Relaxed point defects in BaIn2O4 (Pnma)

Each is one defect in a periodic cell, named by the atoms that it adds and removes. Nearby atoms may have rearranged, and its site needn't be the most stable one. Unless it was free, the lattice is the bulk crystal's, which may come from another functional.

O in place of one In atom (Ba12In23O49, charge +2, atomic moments summing to 0.9 μB), loosely relaxed in r2SCAN:
84
Lattice="0 -9.9833 0 -10.158 0 0 0 0 -11.7612" pbc="T T T"
O -3.907 -9.148 -11.622
O -3.908 -2.508 -11.56
O -3.9 -5.803 -11.524
O -0.68 -9.152 -10.892
O -0.688 -5.847 -10.87
O -0.68 -2.479 -10.89
In -5.943 -9.144 -10.564
In -9.393 -7.502 -10.492
In -5.866 -5.831 -10.451
In -9.429 -4.166 -10.463
In -5.886 -2.5 -10.502
In -9.385 -0.82 -10.507
Ba -2.536 -7.497 -9.972
Ba -2.559 -4.15 -9.977
Ba -2.504 -0.83 -10.049
O -8.042 -9.155 -9.892
O -8.027 -5.835 -9.926
O -8.036 -2.493 -9.948
O -5.284 -4.143 -9.167
O -5.318 -0.796 -9.223
O -5.295 -7.559 -9.122
O -0.209 -7.498 -8.426
O -0.193 -4.166 -8.44
O -0.221 -0.837 -8.442
O -3.023 -9.169 -7.671
O -2.951 -5.789 -7.72
Ba -7.656 -4.162 -7.664
O -2.951 -2.527 -7.703
Ba -7.677 -7.502 -7.609
Ba -7.72 -0.849 -7.632
In -4.292 -0.926 -7.371
In -4.275 -7.405 -7.174
In -0.811 -5.817 -7.15
In -4.362 -4.162 -7.156
In -0.814 -9.168 -7.133
In -0.793 -2.504 -7.136
O -5.79 -5.823 -6.767
O -5.749 -2.425 -6.725
O -5.715 -9.266 -6.523
O -9.03 -5.828 -6.06
O -9.025 -2.521 -6.067
O -9.03 -9.167 -6.039
O -1.219 -7.482 -5.726
O -1.178 -4.157 -5.713
O -1.237 -0.828 -5.705
O -5.477 -9.526 -5.161
O -4.263 -7.354 -5.06
O -4.538 -0.594 -5.095
O -4.386 -4.099 -5.002
In -9.485 -7.492 -4.646
In -5.763 -5.838 -4.598
In -9.368 -4.165 -4.609
In -5.938 -2.572 -4.567
In -9.415 -0.874 -4.616
Ba -2.556 -9.072 -4.06
O -7.374 -7.226 -4.123
Ba -2.475 -5.745 -4.058
O -7.216 -4.237 -4.087
Ba -2.509 -2.455 -4.082
O -7.346 -1.101 -4.009
O -9.988 -9.157 -3.35
O -9.974 -5.826 -3.321
O -10.038 -2.539 -3.326
O -4.85 -2.473 -2.6
O -4.858 -5.82 -2.549
O -4.666 -9.126 -2.337
Ba -7.4 -9.162 -2.144
O -2.072 -7.467 -1.77
O -2.12 -4.157 -1.772
O -2.087 -0.844 -1.769
Ba -7.566 -5.822 -1.718
Ba -7.589 -2.506 -1.723
In -0.635 -9.15 -1.301
In -0.697 -5.834 -1.266
In -0.706 -2.498 -1.283
In -4.206 -7.377 -1.18
In -4.275 -4.151 -1.245
In -4.228 -0.92 -1.205
O -9.376 -7.514 -0.896
O -9.445 -4.172 -0.859
O -9.377 -0.806 -0.909
O -6.196 -7.478 -0.159
O -6.212 -0.823 -0.201
O -6.2 -4.166 -0.139

Ba in place of one O atom (Ba13In24O47, charge -2), loosely relaxed in r2SCAN:
84
Lattice="0 -9.9833 0 -10.158 0 0 0 0 -11.7612" pbc="T T T"
O -4.006 -9.139 -11.637
O -4.034 -2.504 -11.623
O -3.97 -5.874 -11.546
O -0.813 -9.131 -10.879
In -6.097 -9.166 -10.754
O -0.818 -5.872 -10.848
O -0.764 -2.536 -10.842
In -9.534 -7.501 -10.453
In -5.953 -5.921 -10.547
In -9.465 -4.226 -10.494
In -5.978 -2.591 -10.547
In -9.46 -0.84 -10.474
Ba -2.632 -0.864 -10.175
O -8.177 -9.115 -10.019
O -8.099 -5.889 -10.023
Ba -2.673 -4.186 -9.957
O -8.141 -2.577 -10.018
Ba -2.717 -7.54 -9.838
O -5.875 -0.835 -9.5
O -5.511 -7.669 -9.342
O -5.467 -4.291 -9.244
O -0.07 -4.37 -8.481
O -0.171 -7.462 -8.388
O -0.013 -0.86 -8.448
O -3.747 -2.345 -8.343
O -2.497 -9.617 -7.841
Ba -7.585 -7.463 -7.659
Ba -7.669 -4.201 -7.699
Ba -4.89 -9.916 -7.561
O -2.847 -5.327 -7.585
Ba -7.825 -0.88 -7.637
In -4.541 -3.922 -7.198
In -0.496 -2.793 -7.205
In -0.614 -9.125 -7.095
In -0.775 -5.857 -7.048
In -4.073 -7.012 -6.93
In -2.606 -1.498 -6.771
O -5.83 -5.675 -6.679
O -6.073 -2.475 -6.676
O -8.899 -9.096 -6.006
O -8.923 -5.862 -6.036
O -8.954 -2.519 -5.988
O -1.162 -7.465 -5.655
O -0.993 -4.284 -5.548
O -1.062 -0.554 -5.42
O -4.01 -1.009 -5.264
O -4.329 -4.02 -5.016
O -4.359 -7.198 -4.762
In -5.998 -8.897 -4.701
In -9.378 -7.454 -4.571
In -5.748 -2.335 -4.617
In -5.809 -5.642 -4.514
In -9.274 -4.194 -4.547
In -9.336 -0.827 -4.522
Ba -2.623 -9.055 -4.063
Ba -2.471 -5.724 -4.008
O -7.182 -4.085 -3.997
O -7.285 -7.28 -3.929
Ba -2.399 -2.519 -3.883
O -7.276 -0.922 -3.918
O -9.976 -9.106 -3.262
O -9.974 -5.821 -3.243
O -9.95 -2.521 -3.242
O -4.927 -9.123 -2.626
O -4.839 -2.461 -2.605
O -4.892 -5.726 -2.492
Ba -7.652 -9.142 -1.891
O -2.156 -7.474 -1.799
Ba -7.648 -5.813 -1.751
Ba -7.603 -2.53 -1.797
O -2.139 -4.161 -1.677
O -2.145 -0.83 -1.719
In -0.768 -9.135 -1.267
In -4.323 -7.469 -1.296
In -4.375 -0.8 -1.315
In -0.776 -5.851 -1.228
In -4.329 -4.147 -1.214
In -0.719 -2.506 -1.215
O -9.503 -7.49 -0.852
O -9.507 -4.188 -0.852
O -9.493 -0.833 -0.851
O -6.336 -0.841 -0.393
O -6.313 -7.48 -0.332
O -6.294 -4.2 -0.195

Ba in place of one O atom (Ba13In24O47, charge -1, atomic moments summing to 0.8 μB), loosely relaxed in r2SCAN:
84
Lattice="0 -9.9833 0 -10.158 0 0 0 0 -11.7612" pbc="T T T"
O -4.004 -9.138 -11.615
O -4.02 -2.499 -11.621
O -3.967 -5.87 -11.547
O -0.791 -9.131 -10.887
O -0.794 -5.863 -10.858
O -0.762 -2.523 -10.846
In -6.06 -9.158 -10.707
In -5.978 -2.579 -10.567
In -9.503 -7.493 -10.471
In -5.931 -5.904 -10.517
In -9.461 -4.217 -10.501
In -9.462 -0.83 -10.485
Ba -2.627 -0.852 -10.143
O -8.148 -9.107 -10.001
O -8.079 -5.88 -10.006
Ba -2.665 -4.174 -9.984
O -8.145 -2.564 -10.011
Ba -2.652 -7.526 -9.889
O -5.857 -0.844 -9.483
O -5.411 -7.637 -9.214
O -5.452 -4.262 -9.236
O -0.098 -4.372 -8.489
O -0.077 -0.83 -8.464
O -0.165 -7.463 -8.405
O -3.693 -2.344 -8.307
O -2.571 -9.482 -7.761
Ba -7.641 -7.471 -7.663
O -2.892 -5.479 -7.654
Ba -7.683 -4.191 -7.705
Ba -7.871 -0.89 -7.662
Ba -4.931 -0.005 -7.514
In -4.544 -3.901 -7.207
In -0.523 -2.807 -7.202
In -0.615 -9.111 -7.09
In -0.77 -5.873 -7.058
In -4.204 -6.987 -7.012
O -5.857 -5.68 -6.715
O -6.077 -2.46 -6.681
In -2.583 -1.429 -6.738
O -8.896 -9.102 -6.002
O -8.927 -5.864 -6.035
O -8.972 -2.523 -5.991
O -1.171 -7.469 -5.667
O -1.02 -4.3 -5.575
O -1.063 -0.538 -5.404
O -4.021 -1.015 -5.237
O -4.338 -4.053 -5.048
O -4.341 -7.231 -4.91
In -6.035 -8.936 -4.676
In -9.377 -7.455 -4.566
In -9.285 -4.196 -4.554
In -5.758 -2.36 -4.613
In -5.815 -5.668 -4.528
In -9.334 -0.83 -4.512
Ba -2.624 -9.059 -4.043
Ba -2.474 -5.75 -4.024
O -7.177 -4.095 -4.012
O -7.272 -7.28 -3.932
Ba -2.408 -2.54 -3.876
O -7.267 -0.914 -3.918
O -9.959 -9.103 -3.26
O -9.973 -5.819 -3.252
O -9.953 -2.526 -3.25
O -4.931 -9.109 -2.618
O -4.841 -2.475 -2.606
O -4.873 -5.76 -2.521
Ba -7.641 -9.137 -1.855
O -2.151 -7.476 -1.783
Ba -7.601 -2.527 -1.8
Ba -7.633 -5.817 -1.744
O -2.14 -4.165 -1.681
O -2.147 -0.826 -1.726
In -0.759 -9.136 -1.275
In -4.316 -7.473 -1.275
In -4.369 -0.805 -1.308
In -0.766 -5.845 -1.241
In -4.324 -4.155 -1.225
In -0.719 -2.502 -1.219
O -9.489 -7.484 -0.859
O -9.497 -4.182 -0.859
O -9.486 -0.831 -0.86
O -6.323 -0.836 -0.374
O -6.3 -7.474 -0.257
O -6.279 -4.203 -0.196
